Relaxed structures: R32 Ni3S2(01-12) on C2/m HgCdO2(11-1)

4 cells of Ni3S2(01-12) on 4 of HgCdO2(11-1), with [2-201] along [1-10]; the film is strained by +2.3% and −1.0% in the plane and −0.5% along its normal. The learned potential PET-MAD placed the film on the substrate, for up to three pairs of terminations. DFT then relaxed up to 6 Å on each side of the interface, with the rest of the substrate held and the rest of the film rigid, and the same atoms of each slab alone.

The interface (32 Cd, 32 Hg, 60 Ni, 64 O and 40 S atoms), relaxed in r2SCAN+rVV10:
228
Lattice="-6.944 0 0 -2.7824 -13.2698 0 0 0 50.4" pbc="T T F"
O -7.884 -8.02 7.501
O -4.412 -8.02 7.501
O -4.756 -1.385 7.501
O -1.284 -1.385 7.501
Hg -7.687 -12.729 7.873
Hg -4.215 -12.729 7.873
Hg -8.032 -6.094 7.873
Hg -4.56 -6.094 7.873
Cd -6.134 -9.318 8
Cd -2.662 -9.318 8
Cd -6.479 -2.683 8
Cd -3.007 -2.683 8
O -7.848 -10.799 8.307
O -4.376 -10.799 8.307
O -4.721 -4.164 8.307
O -1.249 -4.164 8.307
O -6.126 -9.127 10.273
O -2.654 -9.127 10.273
O -6.471 -2.492 10.273
O -2.999 -2.492 10.273
Cd -7.865 -10.557 10.669
Cd -4.393 -10.557 10.669
Hg -6.301 -7.227 10.743
Hg -2.829 -7.227 10.743
Cd -4.738 -3.922 10.669
Cd -1.266 -3.922 10.669
Hg -6.645 -0.592 10.743
Hg -3.173 -0.592 10.743
O -6.13 -11.963 11.211
O -2.658 -11.963 11.211
O -6.475 -5.328 11.211
O -3.003 -5.328 11.211
O -7.863 -10.204 12.945
O -4.391 -10.204 12.945
O -4.736 -3.569 12.945
O -1.264 -3.569 12.945
Cd -6.125 -11.619 13.508
Cd -2.654 -11.619 13.508
Hg -8.034 -8.302 13.508
Hg -4.562 -8.302 13.508
Cd -6.47 -4.984 13.508
Cd -2.998 -4.984 13.508
Hg -4.907 -1.667 13.508
Hg -1.435 -1.667 13.508
O -7.86 -13.034 14.071
O -4.388 -13.034 14.071
O -8.205 -6.399 14.071
O -4.732 -6.399 14.071
O -6.119 -11.198 15.777
O -2.647 -11.198 15.777
O -6.463 -4.563 15.777
O -2.992 -4.563 15.777
Cd -7.853 -12.613 16.341
Cd -4.381 -12.613 16.341
Hg -6.289 -9.295 16.341
Hg -2.817 -9.295 16.341
Cd -4.726 -5.978 16.341
Cd -1.254 -5.978 16.341
Hg -6.634 -2.66 16.341
Hg -3.162 -2.66 16.341
O -6.46 -7.393 16.904
O -2.988 -7.393 16.904
O -6.804 -0.758 16.904
O -3.333 -0.758 16.904
O -7.846 -12.191 18.61
O -4.374 -12.191 18.61
O -4.719 -5.557 18.61
O -1.247 -5.557 18.61
Hg -8.017 -10.289 19.173
Hg -4.545 -10.289 19.173
Cd -6.453 -6.971 19.173
Cd -2.981 -6.971 19.173
Hg -4.889 -3.654 19.173
Hg -1.417 -3.654 19.173
Cd -6.798 -0.337 19.173
Cd -3.326 -0.337 19.173
O -8.187 -8.386 19.737
O -4.715 -8.386 19.737
O -5.06 -1.751 19.737
O -1.588 -1.751 19.737
O -9.573 -13.185 21.442
O -6.101 -13.185 21.442
O -6.446 -6.55 21.442
O -2.974 -6.55 21.442
Hg -6.272 -11.283 22.006
Hg -2.8 -11.283 22.006
Cd -8.18 -7.965 22.006
Cd -4.708 -7.965 22.006
Hg -6.617 -4.648 22.006
Hg -3.145 -4.648 22.006
Cd -5.053 -1.33 22.006
Cd -1.581 -1.33 22.006
O -6.442 -9.38 22.569
O -2.97 -9.38 22.569
O -6.787 -2.745 22.569
O -3.315 -2.745 22.569
O -4.707 -7.611 24.318
O -8.265 -7.55 24.335
O -4.972 -0.976 24.328
O -1.569 -0.924 24.352
Cd -6.489 -9.029 24.753
Cd -2.998 -9.01 24.773
Hg -4.805 -5.704 24.841
Cd -6.753 -2.352 24.824
Cd -3.247 -2.374 24.776
Hg -8.03 -12.374 24.902
Hg -1.468 -5.65 24.937
Hg -4.503 -12.31 24.96
O -4.937 -3.779 25.34
O -8.286 -10.454 25.394
O -4.673 -10.387 25.465
O -1.579 -3.732 25.507
O -6.574 -8.618 26.929
O -6.619 -2.013 27.059
Hg -6.636 -6.699 27.41
Cd -4.993 -3.404 27.537
Cd -8.246 -10.057 27.56
Cd -4.831 -9.804 27.648
Cd -1.36 -3.21 27.757
O -2.982 -8.43 28.099
Hg -3.111 -6.402 28.338
O -6.641 -4.868 28.279
O -3.241 -1.841 28.299
O -3.146 -4.35 28.369
Hg -6.359 -0.459 28.479
Hg -6.15 -13.042 28.587
O -6.513 -10.963 28.593
O -3.207 -10.91 28.647
Ni -2.688 -9.449 29.725
Ni -3.502 -3.039 29.775
Ni -3.656 -12.24 29.893
Ni -6.611 -5.982 29.881
Ni -6.743 -9.944 30.271
Ni -4.436 -6.584 30.663
Ni -8.311 -12.956 30.781
Ni -1.185 -2.748 30.846
S -6.228 -7.864 30.928
S -8.571 -10.872 31.089
S -4.486 -1.531 31.118
S -1.179 -0.694 31.101
S -2.783 -7.867 31.24
S -3.88 -4.59 31.22
S -5.164 -11.088 31.257
S -7.365 -4.609 31.271
Ni -5.887 -13.178 31.736
Ni -5.626 -3.327 31.744
Ni -7.941 -6.693 31.878
Ni -3.418 -9.99 31.977
Ni -7.047 -11.202 32.596
Ni -4.622 -7.93 32.638
Ni -2.165 -4.538 32.6
Ni -6.692 -1.25 32.595
Ni -2.227 -8.293 33.342
Ni -6.76 -4.971 33.347
Ni -4.296 -1.667 33.296
Ni -4.693 -11.619 33.361
S -6.453 -12.873 34.012
S -1.593 -6.248 34.011
S -6.092 -2.905 33.998
S -2.98 -12.904 34.062
S -7.504 -9.581 34.061
S -4.028 -9.563 34.056
S -5.085 -6.276 34.063
S -2.636 -2.943 34.063
Ni -8.162 -11.679 34.742
Ni -3.315 -5.039 34.742
Ni -0.87 -1.717 34.749
Ni -5.751 -8.364 34.751
Ni -4.767 -12.872 35.458
Ni -2.336 -9.555 35.458
Ni -6.848 -6.237 35.458
Ni -4.416 -2.92 35.458
Ni -6.945 -9.993 36.181
Ni -4.513 -6.676 36.181
Ni -2.082 -3.358 36.181
Ni -6.594 -0.041 36.181
S -8.733 -11.251 36.85
S -5.274 -11.266 36.903
S -6.301 -7.934 36.85
S -2.842 -7.948 36.903
S -7.355 -4.631 36.903
S -3.869 -4.616 36.85
S -4.923 -1.313 36.903
S -1.438 -1.299 36.85
Ni -3.499 -10.041 37.576
Ni -8.011 -6.724 37.576
Ni -5.58 -3.406 37.576
Ni -3.148 -0.089 37.576
Ni -7.059 -11.265 38.313
Ni -4.628 -7.948 38.313
Ni -2.196 -4.63 38.313
Ni -6.709 -1.313 38.313
Ni -4.695 -11.692 39.007
Ni -2.264 -8.375 39.007
Ni -6.776 -5.058 39.007
Ni -4.345 -1.74 39.007
S -6.498 -12.951 39.671
S -4.066 -9.634 39.671
S -1.634 -6.316 39.671
S -6.147 -2.999 39.671
S -3.049 -12.999 39.767
S -7.561 -9.682 39.767
S -5.13 -6.364 39.767
S -2.698 -3.047 39.767
Ni -8.235 -11.787 40.463
Ni -5.804 -8.47 40.463
Ni -3.372 -5.152 40.463
Ni -0.94 -1.835 40.463
Ni -4.799 -12.941 41.115
Ni -2.368 -9.623 41.115
Ni -6.88 -6.306 41.115
Ni -4.448 -2.988 41.115
Ni -7.032 -10.162 41.964
Ni -4.601 -6.844 41.964
Ni -2.169 -3.527 41.964
Ni -6.681 -0.209 41.964
S -8.905 -11.326 42.498
S -6.474 -8.009 42.498
S -4.042 -4.691 42.498
S -1.611 -1.374 42.498
S -5.536 -11.569 42.752
S -3.104 -8.252 42.752
S -7.616 -4.934 42.752
S -5.185 -1.617 42.752
Ni -3.835 -10.321 42.901
Ni -8.347 -7.003 42.901
Ni -5.915 -3.686 42.901
Ni -3.484 -0.369 42.901

The strained slab of R32 Ni3S2(01-12) alone (60 Ni and 40 S atoms), relaxed in r2SCAN+rVV10:
100
Lattice="-6.944 0 0 -2.7824 -13.2698 0 0 0 26.88" pbc="T T F"
S -7.265 -8.227 6.756
S -2.448 -10.834 7.262
Ni -7.361 -10.213 7.575
Ni -5.884 -6.946 7.591
S -2.893 -4.369 7.638
Ni -2.104 -8.565 7.797
S -3.894 -7.524 7.845
S -1.406 -1.158 8.02
Ni -8.317 -12.466 8.148
S -6.556 -4.97 8.105
Ni -0.963 -3.287 8.071
S -4.969 -1.22 8.107
Ni -3.765 -12.361 8.172
S -5.561 -11.114 8.235
Ni -3.185 -2.393 8.262
Ni -5.989 -13.242 8.804
Ni -3.758 -9.934 8.831
Ni -4.356 -5.532 8.785
Ni -5.492 -3.223 8.84
Ni -7.869 -6.636 8.884
Ni -6.703 -1.141 9.577
Ni -2.201 -4.616 9.712
Ni -7.032 -11.205 9.799
Ni -4.595 -7.825 9.79
Ni -2.201 -8.35 10.317
Ni -6.664 -4.945 10.319
Ni -4.668 -11.638 10.412
Ni -4.325 -1.643 10.387
S -4.032 -9.576 11.022
S -1.559 -6.305 10.961
S -6.098 -2.882 11.012
S -6.465 -12.902 11.097
S -3.004 -12.894 11.111
S -7.525 -9.59 11.114
S -5.071 -6.248 11.145
S -2.651 -2.967 11.125
Ni -8.191 -11.709 11.819
Ni -5.74 -8.394 11.815
Ni -3.303 -5.072 11.8
Ni -0.872 -1.718 11.769
Ni -4.787 -12.887 12.503
Ni -2.355 -9.569 12.503
Ni -6.868 -6.252 12.503
Ni -4.436 -2.935 12.503
Ni -6.964 -10.008 13.226
Ni -4.533 -6.69 13.226
Ni -2.101 -3.373 13.226
Ni -6.614 -0.056 13.226
S -8.752 -11.266 13.895
S -5.293 -11.28 13.949
S -2.862 -7.963 13.949
S -6.321 -7.949 13.895
S -7.374 -4.646 13.949
S -3.889 -4.631 13.895
S -4.943 -1.328 13.949
S -1.458 -1.313 13.895
Ni -3.519 -10.056 14.622
Ni -8.031 -6.739 14.622
Ni -5.599 -3.421 14.622
Ni -3.168 -0.104 14.622
Ni -7.079 -11.28 15.358
Ni -4.647 -7.963 15.358
Ni -2.216 -4.645 15.358
Ni -6.728 -1.328 15.358
Ni -4.715 -11.707 16.052
Ni -2.283 -8.39 16.052
Ni -6.796 -5.072 16.052
Ni -4.364 -1.755 16.052
S -6.517 -12.966 16.716
S -4.086 -9.648 16.716
S -1.654 -6.331 16.716
S -6.166 -3.014 16.716
S -3.068 -13.014 16.813
S -7.581 -9.697 16.813
S -5.149 -6.379 16.813
S -2.718 -3.062 16.813
Ni -8.255 -11.802 17.508
Ni -5.823 -8.484 17.508
Ni -3.392 -5.167 17.508
Ni -0.96 -1.849 17.508
Ni -4.819 -12.955 18.16
Ni -2.387 -9.638 18.16
Ni -6.9 -6.32 18.16
Ni -4.468 -3.003 18.16
Ni -7.052 -10.176 19.009
Ni -4.62 -6.859 19.009
Ni -2.189 -3.542 19.009
Ni -6.701 -0.224 19.009
S -8.925 -11.341 19.543
S -6.494 -8.023 19.543
S -4.062 -4.706 19.543
S -1.63 -1.388 19.543
S -5.555 -11.584 19.797
S -3.124 -8.266 19.797
S -7.636 -4.949 19.797
S -5.205 -1.631 19.797
Ni -3.854 -10.336 19.946
Ni -8.367 -7.018 19.946
Ni -5.935 -3.701 19.946
Ni -3.503 -0.383 19.946

The interface (32 Cd, 32 Hg, 60 Ni, 64 O and 40 S atoms), relaxed in r2SCAN+rVV10:
228
Lattice="-6.944 0 0 -2.7824 -13.2698 0 0 0 50.4" pbc="T T F"
O -7.884 -8.02 7.395
O -4.412 -8.02 7.395
O -4.756 -1.385 7.395
O -1.284 -1.385 7.395
Hg -7.687 -12.729 7.767
Hg -4.215 -12.729 7.767
Hg -8.032 -6.094 7.767
Hg -4.56 -6.094 7.767
Cd -6.134 -9.318 7.894
Cd -2.662 -9.318 7.894
Cd -6.479 -2.683 7.894
Cd -3.007 -2.683 7.894
O -7.848 -10.799 8.201
O -4.376 -10.799 8.201
O -4.721 -4.164 8.201
O -1.249 -4.164 8.201
O -6.126 -9.127 10.167
O -2.654 -9.127 10.167
O -6.471 -2.492 10.167
O -2.999 -2.492 10.167
Cd -7.865 -10.557 10.563
Cd -4.393 -10.557 10.563
Hg -6.301 -7.227 10.637
Hg -2.829 -7.227 10.637
Cd -4.738 -3.922 10.563
Cd -1.266 -3.922 10.563
Hg -6.645 -0.592 10.637
Hg -3.173 -0.592 10.637
O -6.13 -11.963 11.105
O -2.658 -11.963 11.105
O -6.475 -5.328 11.105
O -3.003 -5.328 11.105
O -7.863 -10.204 12.839
O -4.391 -10.204 12.839
O -4.736 -3.569 12.839
O -1.264 -3.569 12.839
Cd -6.125 -11.619 13.402
Cd -2.654 -11.619 13.402
Hg -8.034 -8.302 13.402
Hg -4.562 -8.302 13.402
Cd -6.47 -4.984 13.402
Cd -2.998 -4.984 13.402
Hg -4.907 -1.667 13.402
Hg -1.435 -1.667 13.402
O -7.86 -13.034 13.965
O -4.388 -13.034 13.965
O -8.205 -6.399 13.965
O -4.732 -6.399 13.965
O -6.119 -11.198 15.671
O -2.647 -11.198 15.671
O -6.463 -4.563 15.671
O -2.992 -4.563 15.671
Cd -7.853 -12.613 16.235
Cd -4.381 -12.613 16.235
Hg -6.289 -9.295 16.235
Hg -2.817 -9.295 16.235
Cd -4.726 -5.978 16.235
Cd -1.254 -5.978 16.235
Hg -6.634 -2.66 16.235
Hg -3.162 -2.66 16.235
O -6.46 -7.393 16.798
O -2.988 -7.393 16.798
O -6.804 -0.758 16.798
O -3.333 -0.758 16.798
O -7.846 -12.191 18.504
O -4.374 -12.191 18.504
O -4.719 -5.557 18.504
O -1.247 -5.557 18.504
Hg -8.017 -10.289 19.067
Hg -4.545 -10.289 19.067
Cd -6.453 -6.971 19.067
Cd -2.981 -6.971 19.067
Hg -4.889 -3.654 19.067
Hg -1.417 -3.654 19.067
Cd -6.798 -0.337 19.067
Cd -3.326 -0.337 19.067
O -8.187 -8.386 19.631
O -4.715 -8.386 19.631
O -5.06 -1.751 19.631
O -1.588 -1.751 19.631
O -9.573 -13.185 21.336
O -6.101 -13.185 21.336
O -6.446 -6.55 21.336
O -2.974 -6.55 21.336
Hg -6.272 -11.283 21.9
Hg -2.8 -11.283 21.9
Cd -8.18 -7.965 21.9
Cd -4.708 -7.965 21.9
Hg -6.617 -4.648 21.9
Hg -3.145 -4.648 21.9
Cd -5.053 -1.33 21.9
Cd -1.581 -1.33 21.9
O -6.442 -9.38 22.463
O -2.97 -9.38 22.463
O -6.787 -2.745 22.463
O -3.315 -2.745 22.463
O -8.296 -7.57 24.193
O -4.831 -7.555 24.189
O -4.97 -0.979 24.242
O -1.44 -0.95 24.245
Hg -8.039 -12.339 24.69
Cd -6.575 -8.997 24.705
Cd -3.121 -9.019 24.696
Hg -4.883 -5.656 24.73
Hg -1.362 -5.671 24.721
Cd -6.656 -2.392 24.674
Cd -3.182 -2.363 24.724
Hg -4.541 -12.32 24.751
O -8.307 -10.436 25.122
O -4.896 -10.427 25.199
O -1.408 -3.752 25.245
O -4.918 -3.743 25.274
O -6.702 -8.793 27.048
O -3.186 -8.692 26.965
O -3.106 -2.155 27.067
Cd -8.44 -10.156 27.395
O -3.258 -11.482 27.486
Cd -4.962 -10.112 27.503
Hg -6.558 -6.852 27.469
Hg -3.051 -6.799 27.525
Cd -1.271 -3.509 27.49
Hg -3.567 -0.271 27.497
Cd -4.733 -3.612 27.565
Hg -0.082 -0.117 27.63
O -6.468 -4.902 27.729
O -6.533 -2.043 27.875
O -6.771 -11.629 27.997
O -2.886 -4.9 28.211
Ni -6.381 -2.163 29.821
Ni -6.749 -12.024 29.873
Ni -2.11 -5.394 29.919
Ni -4.311 -8.734 29.982
S -6.017 -9.991 30.409
S -1.199 -3.413 30.417
S -5.652 -0.126 30.423
S -2.658 -10.081 30.487
S -3.712 -6.776 30.508
S -7.293 -6.698 30.533
S -4.749 -3.438 30.536
S -2.295 -0.1 30.546
Ni -3.204 -12.175 31.123
Ni -7.767 -8.822 31.102
Ni -5.382 -5.519 31.127
Ni -2.884 -2.2 31.127
Ni -4.389 -10.113 31.947
Ni -2.022 -6.74 31.939
Ni -6.495 -3.416 31.9
Ni -4.03 -0.09 31.908
Ni -8.971 -10.487 32.587
Ni -6.588 -7.17 32.599
Ni -4.137 -3.849 32.604
Ni -1.677 -0.533 32.612
S -3.827 -11.76 33.292
S -8.366 -8.444 33.278
S -5.939 -5.114 33.288
S -3.486 -1.792 33.279
S -7.315 -11.751 33.355
S -4.917 -8.456 33.358
S -2.482 -5.116 33.372
S -6.974 -1.805 33.358
Ni -5.554 -10.547 34.037
Ni -3.138 -7.233 34.035
Ni -7.644 -3.902 34.024
Ni -5.201 -0.584 34.02
Ni -9.096 -11.74 34.73
Ni -6.679 -8.425 34.733
Ni -4.249 -5.109 34.734
Ni -1.808 -1.792 34.737
Ni -6.763 -12.18 35.466
Ni -4.331 -8.862 35.466
Ni -1.899 -5.545 35.466
Ni -6.412 -2.227 35.466
S -6.119 -10.12 36.135
S -3.687 -6.803 36.135
S -1.255 -3.485 36.135
S -5.768 -0.168 36.135
S -2.66 -10.135 36.189
S -7.172 -6.817 36.189
S -4.741 -3.5 36.189
S -2.309 -0.182 36.189
Ni -3.316 -12.228 36.862
Ni -7.829 -8.91 36.862
Ni -5.397 -5.593 36.862
Ni -2.966 -2.275 36.862
Ni -4.433 -10.115 37.586
Ni -2.001 -6.797 37.586
Ni -6.514 -3.48 37.586
Ni -4.082 -0.162 37.586
Ni -9.032 -10.551 38.299
Ni -6.6 -7.234 38.299
Ni -4.169 -3.916 38.299
Ni -1.737 -0.599 38.299
S -7.387 -11.851 39.035
S -3.882 -11.812 38.968
S -8.395 -8.495 38.968
S -4.955 -8.534 39.035
S -5.963 -5.177 38.968
S -2.524 -5.217 39.035
S -7.036 -1.899 39.035
S -3.531 -1.86 38.968
Ni -5.619 -10.633 39.706
Ni -3.188 -7.316 39.706
Ni -7.7 -3.999 39.706
Ni -5.268 -0.681 39.706
Ni -9.144 -11.8 40.416
Ni -6.712 -8.482 40.416
Ni -4.281 -5.165 40.416
Ni -1.849 -1.847 40.416
Ni -6.824 -12.316 41.154
Ni -4.392 -8.999 41.154
Ni -1.961 -5.681 41.154
Ni -6.473 -2.364 41.154
S -6.314 -10.248 41.753
S -3.883 -6.93 41.753
S -1.451 -3.613 41.753
S -5.963 -0.295 41.753
S -2.823 -10.374 42.099
S -7.335 -7.057 42.099
S -4.904 -3.739 42.099
S -2.472 -0.422 42.099
Ni -3.521 -12.485 42.31
Ni -8.033 -9.167 42.31
Ni -5.601 -5.85 42.31
Ni -3.17 -2.532 42.31
Ni -4.711 -10.578 42.988
Ni -2.279 -7.26 42.988
Ni -6.791 -3.943 42.988
Ni -4.36 -0.625 42.988

The strained slab of R32 Ni3S2(01-12) alone (60 Ni and 40 S atoms), relaxed in r2SCAN+rVV10:
100
Lattice="-6.944 0 0 -2.7824 -13.2698 0 0 0 25.92" pbc="T T F"
S -8.34 -12.68 6.619
S -5.908 -9.363 6.619
S -3.477 -6.045 6.619
S -1.045 -2.728 6.619
S -5.212 -13.053 6.946
S -2.78 -9.736 6.946
S -7.292 -6.419 6.946
S -4.861 -3.101 6.946
Ni -6.585 -11.332 7.107
Ni -4.154 -8.015 7.107
Ni -1.722 -4.697 7.106
Ni -6.234 -1.38 7.106
Ni -3.283 -12.026 7.467
Ni -7.795 -8.709 7.467
Ni -5.364 -5.391 7.467
Ni -2.932 -2.074 7.467
Ni -4.52 -10.053 8.325
Ni -2.089 -6.736 8.325
Ni -6.601 -3.418 8.325
Ni -4.17 -0.101 8.325
Ni -8.993 -10.454 8.916
Ni -6.561 -7.136 8.916
Ni -4.13 -3.819 8.916
Ni -1.698 -0.501 8.916
S -3.864 -11.728 9.665
S -8.377 -8.411 9.665
S -5.945 -5.093 9.665
S -3.514 -1.776 9.665
S -7.36 -11.755 9.764
S -4.928 -8.438 9.764
S -2.497 -5.12 9.764
S -7.009 -1.803 9.764
Ni -5.597 -10.559 10.44
Ni -3.166 -7.242 10.44
Ni -7.678 -3.924 10.44
Ni -5.247 -0.607 10.44
Ni -9.137 -11.722 11.105
Ni -6.705 -8.404 11.105
Ni -4.274 -5.087 11.105
Ni -1.842 -1.769 11.105
Ni -6.799 -12.174 11.862
Ni -4.368 -8.857 11.862
Ni -1.936 -5.54 11.862
Ni -6.448 -2.222 11.862
S -6.155 -10.115 12.532
S -3.724 -6.797 12.532
S -1.292 -3.48 12.532
S -5.805 -0.163 12.532
S -2.697 -10.13 12.585
S -7.209 -6.812 12.585
S -4.777 -3.495 12.585
S -2.346 -0.177 12.585
Ni -3.353 -12.223 13.258
Ni -7.866 -8.905 13.258
Ni -5.434 -5.588 13.258
Ni -3.002 -2.27 13.258
Ni -4.47 -10.109 13.982
Ni -2.038 -6.792 13.982
Ni -6.55 -3.474 13.982
Ni -4.119 -0.157 13.982
Ni -9.069 -10.546 14.695
Ni -6.637 -7.229 14.695
Ni -4.205 -3.911 14.695
Ni -1.774 -0.594 14.695
S -7.424 -11.846 15.431
S -3.919 -11.807 15.364
S -8.431 -8.489 15.364
S -4.992 -8.529 15.431
S -6 -5.172 15.364
S -2.561 -5.211 15.431
S -7.073 -1.894 15.431
S -3.568 -1.854 15.364
Ni -5.656 -10.628 16.102
Ni -3.224 -7.311 16.102
Ni -7.737 -3.993 16.102
Ni -5.305 -0.676 16.102
Ni -9.181 -11.794 16.813
Ni -6.749 -8.477 16.813
Ni -4.318 -5.16 16.813
Ni -1.886 -1.842 16.813
Ni -6.861 -12.311 17.551
Ni -4.429 -8.994 17.551
Ni -1.998 -5.676 17.551
Ni -6.51 -2.359 17.551
S -6.351 -10.243 18.15
S -3.919 -6.925 18.15
S -1.488 -3.608 18.15
S -6 -0.29 18.15
S -2.86 -10.369 18.496
S -7.372 -7.051 18.496
S -4.941 -3.734 18.496
S -2.509 -0.416 18.496
Ni -3.557 -12.479 18.706
Ni -8.07 -9.162 18.706
Ni -5.638 -5.844 18.706
Ni -3.206 -2.527 18.706
Ni -4.747 -10.573 19.385
Ni -2.316 -7.255 19.385
Ni -6.828 -3.938 19.385
Ni -4.397 -0.62 19.385

The interface (32 Cd, 32 Hg, 60 Ni, 64 O and 40 S atoms), relaxed in r2SCAN+rVV10:
228
Lattice="-6.944 0 0 -2.7824 -13.2698 0 0 0 50.4" pbc="T T F"
O -7.884 -8.02 6.886
O -4.412 -8.02 6.886
O -4.756 -1.385 6.886
O -1.284 -1.385 6.886
Hg -7.687 -12.729 7.258
Hg -4.215 -12.729 7.258
Hg -8.032 -6.094 7.258
Hg -4.56 -6.094 7.258
Cd -6.134 -9.318 7.385
Cd -2.662 -9.318 7.385
Cd -6.479 -2.683 7.385
Cd -3.007 -2.683 7.385
O -7.848 -10.799 7.692
O -4.376 -10.799 7.692
O -4.721 -4.164 7.692
O -1.249 -4.164 7.692
O -6.126 -9.127 9.658
O -2.654 -9.127 9.658
O -6.471 -2.492 9.658
O -2.999 -2.492 9.658
Cd -7.865 -10.557 10.054
Cd -4.393 -10.557 10.054
Hg -6.301 -7.227 10.128
Hg -2.829 -7.227 10.128
Cd -4.738 -3.922 10.054
Cd -1.266 -3.922 10.054
Hg -6.645 -0.592 10.128
Hg -3.173 -0.592 10.128
O -6.13 -11.963 10.596
O -2.658 -11.963 10.596
O -6.475 -5.328 10.596
O -3.003 -5.328 10.596
O -7.863 -10.204 12.33
O -4.391 -10.204 12.33
O -4.736 -3.569 12.33
O -1.264 -3.569 12.33
Cd -6.125 -11.619 12.893
Cd -2.654 -11.619 12.893
Hg -8.034 -8.302 12.893
Hg -4.562 -8.302 12.893
Cd -6.47 -4.984 12.893
Cd -2.998 -4.984 12.893
Hg -4.907 -1.667 12.893
Hg -1.435 -1.667 12.893
O -7.86 -13.034 13.456
O -4.388 -13.034 13.456
O -8.205 -6.399 13.456
O -4.732 -6.399 13.456
O -6.119 -11.198 15.162
O -2.647 -11.198 15.162
O -6.463 -4.563 15.162
O -2.992 -4.563 15.162
Cd -7.853 -12.613 15.726
Cd -4.381 -12.613 15.726
Hg -6.289 -9.295 15.726
Hg -2.817 -9.295 15.726
Cd -4.726 -5.978 15.726
Cd -1.254 -5.978 15.726
Hg -6.634 -2.66 15.726
Hg -3.162 -2.66 15.726
O -6.46 -7.393 16.289
O -2.988 -7.393 16.289
O -6.804 -0.758 16.289
O -3.333 -0.758 16.289
O -7.846 -12.191 17.995
O -4.374 -12.191 17.995
O -4.719 -5.557 17.995
O -1.247 -5.557 17.995
Hg -8.017 -10.289 18.558
Hg -4.545 -10.289 18.558
Cd -6.453 -6.971 18.558
Cd -2.981 -6.971 18.558
Hg -4.889 -3.654 18.558
Hg -1.417 -3.654 18.558
Cd -6.798 -0.337 18.558
Cd -3.326 -0.337 18.558
O -8.187 -8.386 19.122
O -4.715 -8.386 19.122
O -5.06 -1.751 19.122
O -1.588 -1.751 19.122
O -9.573 -13.185 20.827
O -6.101 -13.185 20.827
O -6.446 -6.55 20.827
O -2.974 -6.55 20.827
Hg -6.272 -11.283 21.391
Hg -2.8 -11.283 21.391
Cd -8.18 -7.965 21.391
Cd -4.708 -7.965 21.391
Hg -6.617 -4.648 21.391
Hg -3.145 -4.648 21.391
Cd -5.053 -1.33 21.391
Cd -1.581 -1.33 21.391
O -6.442 -9.38 21.954
O -2.97 -9.38 21.954
O -6.787 -2.745 21.954
O -3.315 -2.745 21.954
O -8.108 -7.595 23.666
O -4.611 -7.589 23.685
O -5.119 -0.983 23.68
O -1.682 -0.972 23.688
Hg -7.963 -12.35 24.178
Hg -4.545 -12.339 24.192
Cd -6.354 -8.969 24.214
Cd -2.865 -9.044 24.197
Hg -4.905 -5.696 24.183
Hg -1.42 -5.709 24.175
Cd -6.892 -2.371 24.185
Cd -3.417 -2.41 24.237
O -8.03 -10.447 24.683
O -4.641 -10.429 24.681
O -5.21 -3.807 24.671
O -1.66 -3.82 24.689
O -6.371 -8.7 26.545
O -2.784 -8.731 26.5
O -6.948 -2.154 26.488
O -3.463 -2.075 26.582
Hg -3.24 -6.809 26.762
Cd -7.969 -10.211 26.946
Cd -4.474 -10.123 26.917
Hg -6.907 -0.202 26.938
O -3.575 -4.866 27.008
Cd -1.764 -3.564 26.951
Cd -5.279 -3.543 26.954
Hg -3.328 -0.17 27.127
O -2.736 -11.525 27.275
Hg -6.74 -6.88 27.279
O -6.036 -11.503 27.731
O -7.071 -5.008 27.934
S -7.788 -12.773 29.497
S -5.128 -9.261 29.458
S -2.67 -6.136 29.52
S -7.281 -2.617 29.478
Ni -6.09 -11.352 29.688
Ni -7.855 -4.745 29.758
Ni -3.389 -8.124 30.082
Ni -5.577 -1.493 30.076
Ni -6.749 -9.307 30.866
Ni -1.889 -2.742 30.907
Ni -9.251 -12.721 31.009
Ni -4.245 -6.059 30.974
Ni -6.829 -13.267 31.418
Ni -4.387 -9.925 31.439
Ni -1.866 -6.636 31.459
Ni -6.463 -3.294 31.464
S -6.211 -11.182 31.972
S -1.313 -4.552 32.043
S -3.735 -7.87 32.208
S -4.822 -4.493 32.235
S -5.861 -1.244 32.223
S -2.396 -1.183 32.232
S -2.767 -11.116 32.255
S -7.203 -7.821 32.263
Ni -7.904 -9.967 32.883
Ni -5.454 -6.652 32.943
Ni -3.047 -3.342 32.904
Ni -0.651 -0.038 32.973
Ni -4.561 -11.153 33.575
Ni -2.065 -7.849 33.62
Ni -6.612 -4.525 33.591
Ni -4.167 -1.207 33.607
Ni -9.135 -11.593 34.333
Ni -6.68 -8.28 34.349
Ni -4.261 -4.956 34.338
Ni -1.846 -1.651 34.352
S -3.993 -12.842 35.035
S -8.484 -9.54 35.012
S -6.063 -6.203 35.026
S -3.626 -2.902 35.018
S -7.468 -12.875 35.059
S -5.036 -9.558 35.059
S -2.605 -6.24 35.059
S -7.117 -2.923 35.059
Ni -5.693 -11.651 35.732
Ni -3.262 -8.333 35.732
Ni -7.774 -5.016 35.732
Ni -5.342 -1.698 35.732
Ni -9.241 -12.855 36.456
Ni -6.81 -9.538 36.456
Ni -4.378 -6.22 36.456
Ni -1.946 -2.903 36.456
Ni -4.475 -9.976 37.179
Ni -2.043 -6.659 37.179
Ni -6.556 -3.341 37.179
Ni -4.124 -0.024 37.179
S -6.263 -11.234 37.849
S -3.831 -7.917 37.849
S -1.399 -4.599 37.849
S -5.912 -1.282 37.849
S -2.804 -11.249 37.902
S -7.316 -7.931 37.902
S -4.885 -4.614 37.902
S -2.453 -1.296 37.902
Ni -7.981 -10.025 38.573
Ni -5.549 -6.708 38.573
Ni -3.117 -3.39 38.573
Ni -0.686 -0.073 38.573
Ni -4.571 -11.228 39.313
Ni -2.139 -7.91 39.313
Ni -6.652 -4.593 39.313
Ni -4.22 -1.275 39.313
Ni -9.167 -11.69 40.014
Ni -6.736 -8.372 40.014
Ni -4.304 -5.055 40.014
Ni -1.873 -1.737 40.014
S -4.058 -12.956 40.664
S -8.57 -9.638 40.664
S -6.139 -6.321 40.664
S -3.707 -3.003 40.664
S -7.488 -12.937 40.757
S -5.056 -9.62 40.757
S -2.624 -6.302 40.757
S -7.137 -2.985 40.757
Ni -5.644 -11.738 41.468
Ni -3.212 -8.421 41.468
Ni -7.725 -5.103 41.468
Ni -5.293 -1.786 41.468
Ni -9.392 -13.057 41.995
Ni -6.961 -9.74 41.995
Ni -4.529 -6.422 41.995
Ni -2.098 -3.105 41.995
Ni -7.163 -13.058 42.886
Ni -4.732 -9.74 42.886
Ni -2.3 -6.423 42.886
Ni -6.812 -3.106 42.886
S -6.299 -11.149 43.519
S -3.868 -7.831 43.519
S -1.436 -4.514 43.519
S -5.949 -1.196 43.519
